Relaxed point defects in Gd2BiO2 (I4/mmm)

Each is one defect in a periodic cell, named by the atoms that it adds and removes. Nearby atoms may have rearranged, and its site needn't be the most stable one. Unless it was free, the lattice is the bulk crystal's, which may come from another functional.

One O vacancy (Bi12Gd24O23), relaxed in r2SCAN:
59
Lattice="7.8167 -7.8167 0 9.7708 1.9542 6.8213 -27.3584 3.9083 0" pbc="T T T"
Bi -11.708 -3.999 0.015
Bi -7.784 -3.967 0.007
Bi -3.945 -3.852 0.006
Bi -19.547 -3.828 0.031
Bi -0.021 -3.816 0.015
Bi -19.537 -0.08 0.031
Gd 5.678 -5.853 2.094
Gd -17.403 -1.964 2.095
Gd 1.91 -5.862 2.244
Gd -13.635 -1.955 2.244
Gd -9.76 -1.956 2.265
Gd -5.852 -1.946 2.271
Gd -1.925 -1.927 2.273
Gd 1.939 -1.945 2.275
Gd -21.482 1.944 2.275
Gd -17.618 1.927 2.272
Gd -13.69 1.945 2.271
Gd -9.783 1.955 2.265
O 9.624 -4.055 3.411
O 5.984 -4.03 3.41
O -5.863 -3.909 3.411
O -1.949 -3.899 3.404
O 1.953 -3.909 3.411
O -15.611 -1.959 3.368
O -7.812 -1.96 3.411
O 3.908 -1.954 3.411
O -11.715 -1.945 3.411
O -3.865 -1.911 3.411
O -13.689 -0.006 3.417
O -9.771 0 3.411
O -5.853 0.006 3.417
O 5.863 0 3.411
O -1.809 0.145 3.411
O 1.832 0.122 3.411
O -15.678 1.91 3.411
O -7.827 1.944 3.411
O -11.731 1.959 3.411
O -3.931 1.959 3.368
O -17.594 3.898 3.405
O 0.005 -1.977 3.453
O 7.812 -1.932 3.453
Gd 3.917 -3.923 4.546
Gd 11.698 -3.939 4.549
Gd -3.881 0.029 4.549
Gd 3.899 0.014 4.547
Gd -15.642 3.897 4.55
Gd 0 -3.953 4.578
Gd -3.9 -3.898 4.55
Gd -11.727 0.011 4.557
Gd -7.816 -0.012 4.556
Gd 7.815 0.044 4.578
Gd 7.807 -3.724 4.727
Gd 0.009 -0.185 4.727
Bi -5.806 -1.991 6.815
Bi 13.62 -1.922 6.814
Bi -5.77 1.933 6.806
Bi -1.874 1.949 6.79
Bi 1.874 1.959 6.79
Bi 5.772 1.972 6.806
